Relaxed structures: R-3m RbSmO2(0001) on P42/mnm TiO2(100)

8 cells of RbSmO2(0001) on 6 of TiO2(100), with [1-100] along [001]; the film is strained by −3.7% and −4.4% in the plane and +1.7% along its normal. The learned potential PET-MAD placed the film on the substrate, for up to three pairs of terminations. DFT then relaxed up to 6 Å on each side of the interface, with the rest of the substrate held and the rest of the film rigid, and the same atoms of each slab alone.

The interface (144 O, 24 Rb, 24 Sm and 48 Ti atoms), relaxed in r2SCAN+rVV10:
240
Lattice="5.9148 0 0 0 13.7624 0 0 0 53.76" pbc="T T F"
O 2.956 1.715 6.986
O 5.913 1.715 6.986
O 2.956 6.302 6.986
O 5.913 6.302 6.986
O 2.956 10.89 6.986
O 5.913 10.89 6.986
Ti 1.475 2.211 7.961
Ti 4.433 2.211 7.961
Ti 1.475 6.798 7.961
Ti 4.433 6.798 7.961
Ti 1.475 11.386 7.961
Ti 4.433 11.386 7.961
O 0.003 3.413 8.743
O 2.96 3.413 8.743
O 0.003 8 8.743
O 2.96 8 8.743
O 0.003 12.588 8.743
O 2.96 12.588 8.743
O 1.48 1.005 9.33
O 4.437 1.005 9.33
O 1.48 5.592 9.33
O 4.437 5.592 9.33
O 1.48 10.18 9.33
O 4.437 10.18 9.33
Ti 2.948 4.555 10.203
Ti 5.905 4.555 10.203
Ti 2.948 9.142 10.203
Ti 5.905 9.142 10.203
Ti 2.948 13.73 10.203
Ti 5.905 13.73 10.203
O 1.478 3.74 11.098
O 4.436 3.74 11.098
O 1.478 8.327 11.098
O 4.436 8.327 11.098
O 1.478 12.915 11.098
O 4.436 12.915 11.098
O 0.001 1.45 11.612
O 2.958 1.45 11.612
O 0.001 6.037 11.612
O 2.958 6.037 11.612
O 0.001 10.625 11.612
O 2.958 10.625 11.612
Ti 1.479 2.294 12.517
Ti 4.436 2.294 12.517
Ti 1.479 6.881 12.517
Ti 4.436 6.881 12.517
Ti 1.479 11.469 12.517
Ti 4.436 11.469 12.517
O 0 3.192 13.414
O 2.957 3.192 13.414
O 0 7.779 13.414
O 2.957 7.779 13.414
O 0 12.367 13.414
O 2.957 12.367 13.414
O 1.479 0.898 13.912
O 4.436 0.898 13.912
O 1.479 5.485 13.912
O 4.436 5.485 13.912
O 1.479 10.073 13.912
O 4.436 10.073 13.912
Ti 0 0 14.81
Ti 2.957 0 14.81
Ti 0 4.588 14.81
Ti 2.957 4.588 14.81
Ti 0 9.175 14.81
Ti 2.957 9.175 14.81
O 1.479 3.689 15.708
O 4.436 3.689 15.708
O 1.479 8.277 15.708
O 4.436 8.277 15.708
O 1.479 12.864 15.708
O 4.436 12.864 15.708
O 0 1.396 16.206
O 2.957 1.396 16.206
O 0 5.983 16.206
O 2.957 5.983 16.206
O 0 10.571 16.206
O 2.957 10.571 16.206
Ti 1.479 2.294 17.104
Ti 4.436 2.294 17.104
Ti 1.479 6.881 17.104
Ti 4.436 6.881 17.104
Ti 1.479 11.469 17.104
Ti 4.436 11.469 17.104
O 0 3.192 18.002
O 2.957 3.192 18.002
O 0 7.779 18.002
O 2.957 7.779 18.002
O 0 12.367 18.002
O 2.957 12.367 18.002
O 1.479 0.898 18.5
O 4.436 0.898 18.5
O 1.479 5.485 18.5
O 4.436 5.485 18.5
O 1.479 10.073 18.5
O 4.436 10.073 18.5
Ti 0 0 19.398
Ti 2.957 0 19.398
Ti 0 4.588 19.398
Ti 2.957 4.588 19.398
Ti 0 9.175 19.398
Ti 2.957 9.175 19.398
O 1.477 3.73 20.321
O 4.438 3.73 20.321
O 1.477 8.314 20.319
O 4.438 8.314 20.319
O 1.477 12.905 20.322
O 4.438 12.905 20.321
O 0 1.44 20.827
O 2.957 1.433 20.832
O 0 6.019 20.826
O 2.957 6.013 20.831
O 0 10.61 20.827
O 2.957 10.604 20.831
Ti 1.476 2.287 21.694
Ti 4.44 2.287 21.693
Ti 1.475 6.865 21.694
Ti 4.44 6.865 21.694
Ti 1.475 11.456 21.696
Ti 4.439 11.456 21.695
O 0 3.303 22.637
O 2.957 3.298 22.609
O 2.957 7.879 22.596
O 5.914 7.884 22.622
O 2.957 12.471 22.603
O 5.914 12.475 22.63
O 1.472 1.112 23.173
O 4.441 1.112 23.173
O 1.472 5.693 23.18
O 4.442 5.693 23.181
O 1.473 10.28 23.175
O 4.44 10.279 23.175
Ti 2.957 4.545 23.917
Ti 2.957 9.125 23.902
Ti 2.957 13.726 23.903
Ti 5.914 4.524 23.984
Ti 5.913 9.104 23.97
Ti 5.913 13.704 23.97
O 1.502 4.082 25.006
O 4.412 4.079 25.004
O 1.498 8.645 24.978
O 4.414 8.646 24.978
O 1.499 13.26 24.985
O 4.413 13.259 24.985
Rb 2.938 2.435 27.429
Rb 2.926 5.867 27.473
Rb 2.938 9.275 27.547
Rb 2.939 12.708 27.514
O 3.979 0.69 29.401
O 3.976 4.137 29.387
O 3.975 7.571 29.42
O 3.977 11.006 29.437
O 1.178 2.411 29.507
O 1.177 5.859 29.52
O 1.171 12.725 29.546
O 1.171 9.293 29.555
Sm 5.052 2.412 30.521
Sm 5.052 5.849 30.535
Sm 5.05 12.735 30.549
Sm 5.05 9.29 30.562
Sm 2.085 0.695 30.724
Sm 2.086 4.129 30.718
Sm 2.084 7.567 30.749
Sm 2.083 11.013 30.757
O 0.066 0.7 31.859
O 3.117 2.415 31.927
O 0.068 4.128 31.852
O 3.116 5.842 31.936
O 0.063 7.561 31.874
O 0.06 11.014 31.882
O 3.112 12.742 31.946
O 3.111 9.287 31.956
Rb 4.053 0.69 33.976
Rb 1.095 2.41 33.976
Rb 4.053 4.13 33.976
Rb 1.095 5.851 33.976
Rb 4.053 7.571 33.976
Rb 1.095 9.291 33.976
Rb 4.053 11.012 33.976
Rb 1.095 12.732 33.976
O 2.082 0.69 36.065
O 5.039 2.411 36.065
O 2.082 4.131 36.065
O 5.039 5.851 36.065
O 2.082 7.572 36.065
O 5.039 9.292 36.065
O 2.082 11.012 36.065
O 5.039 12.732 36.065
Sm 0.11 0.69 37.284
Sm 3.067 2.41 37.284
Sm 0.11 4.13 37.284
Sm 3.067 5.851 37.284
Sm 0.11 7.571 37.284
Sm 3.067 9.291 37.284
Sm 0.11 11.012 37.284
Sm 3.067 12.732 37.284
O 4.051 0.69 38.503
O 1.094 2.41 38.503
O 4.051 4.131 38.503
O 1.094 5.851 38.503
O 4.051 7.571 38.503
O 1.094 9.292 38.503
O 4.051 11.012 38.503
O 1.094 12.732 38.503
Rb 2.081 0.69 40.592
Rb 5.038 2.41 40.592
Rb 2.081 4.13 40.592
Rb 5.038 5.851 40.592
Rb 2.081 7.571 40.592
Rb 5.038 9.291 40.592
Rb 2.081 11.012 40.592
Rb 5.038 12.732 40.592
O 3.027 2.408 42.647
O 3.027 5.849 42.647
O 3.027 9.289 42.647
O 3.027 12.73 42.647
O 0.138 0.688 42.696
O 0.138 4.128 42.696
O 0.138 7.569 42.696
O 0.138 11.01 42.696
Sm 4.055 0.687 43.782
Sm 4.055 4.128 43.782
Sm 4.055 7.569 43.782
Sm 4.055 11.009 43.782
Sm 1.074 2.408 43.922
Sm 1.074 5.848 43.922
Sm 1.074 9.289 43.922
Sm 1.074 12.73 43.922
O 4.974 2.408 44.93
O 4.974 5.849 44.93
O 4.974 9.29 44.93
O 4.974 12.73 44.93
O 2.136 0.688 45.032
O 2.136 4.129 45.032
O 2.136 7.569 45.032
O 2.136 11.01 45.032
Rb 3.177 2.409 46.876
Rb 3.177 5.85 46.876
Rb 3.177 9.29 46.876
Rb 3.177 12.731 46.876

The strained slab of R-3m RbSmO2(0001) alone (48 O, 24 Rb and 24 Sm atoms), relaxed in r2SCAN+rVV10:
96
Lattice="5.9148 0 0 0 13.7624 0 0 0 33.6" pbc="T T F"
Rb 2.897 2.41 7.135
Rb 2.897 5.851 7.135
Rb 2.897 9.291 7.135
Rb 2.897 12.732 7.135
O 3.96 0.69 8.874
O 3.96 4.13 8.874
O 3.96 7.571 8.874
O 3.96 11.012 8.874
O 1.167 2.41 9.024
O 1.167 5.851 9.024
O 1.167 9.291 9.024
O 1.167 12.732 9.024
Sm 5.048 2.41 10.06
Sm 5.048 5.851 10.06
Sm 5.048 9.291 10.06
Sm 5.048 12.732 10.06
Sm 2.074 0.69 10.279
Sm 2.074 4.13 10.279
Sm 2.074 7.571 10.279
Sm 2.074 11.012 10.279
O 0.047 0.69 11.361
O 3.112 2.41 11.443
O 0.047 4.13 11.361
O 3.112 5.851 11.443
O 0.047 7.571 11.361
O 3.112 9.292 11.443
O 0.047 11.012 11.361
O 3.112 12.732 11.443
Rb 4.045 0.69 13.492
Rb 1.087 2.41 13.492
Rb 4.045 4.13 13.492
Rb 1.087 5.851 13.492
Rb 4.045 7.571 13.492
Rb 1.087 9.291 13.492
Rb 4.045 11.012 13.492
Rb 1.087 12.732 13.492
O 2.074 0.691 15.581
O 5.031 2.411 15.581
O 2.074 4.131 15.581
O 5.031 5.851 15.581
O 2.074 7.572 15.581
O 5.031 9.292 15.581
O 2.074 11.012 15.581
O 5.031 12.733 15.581
Sm 0.102 0.69 16.8
Sm 3.059 2.41 16.8
Sm 0.102 4.131 16.8
Sm 3.059 5.851 16.8
Sm 0.102 7.571 16.8
Sm 3.059 9.292 16.8
Sm 0.102 11.012 16.8
Sm 3.059 12.732 16.8
O 4.043 0.69 18.02
O 1.086 2.41 18.02
O 4.043 4.131 18.02
O 1.086 5.851 18.02
O 4.043 7.572 18.02
O 1.086 9.292 18.02
O 4.043 11.012 18.02
O 1.086 12.732 18.02
Rb 2.073 0.69 20.108
Rb 5.03 2.41 20.108
Rb 2.073 4.13 20.108
Rb 5.03 5.851 20.108
Rb 2.073 7.571 20.108
Rb 5.03 9.291 20.108
Rb 2.073 11.012 20.108
Rb 5.03 12.732 20.108
O 0.13 0.688 22.212
O 3.019 2.408 22.163
O 0.13 4.129 22.212
O 3.019 5.849 22.163
O 0.13 7.569 22.212
O 3.019 9.289 22.163
O 0.13 11.01 22.212
O 3.019 12.73 22.163
Sm 4.047 0.688 23.299
Sm 4.047 4.128 23.299
Sm 4.047 7.569 23.299
Sm 4.047 11.009 23.299
Sm 1.066 2.408 23.438
Sm 1.066 5.849 23.438
Sm 1.066 9.289 23.438
Sm 1.066 12.73 23.438
O 4.966 2.408 24.447
O 4.966 5.849 24.447
O 4.966 9.29 24.447
O 4.966 12.73 24.447
O 2.128 0.688 24.548
O 2.128 4.129 24.548
O 2.128 7.57 24.548
O 2.128 11.01 24.548
Rb 3.169 2.409 26.392
Rb 3.169 5.85 26.392
Rb 3.169 9.29 26.392
Rb 3.169 12.731 26.392
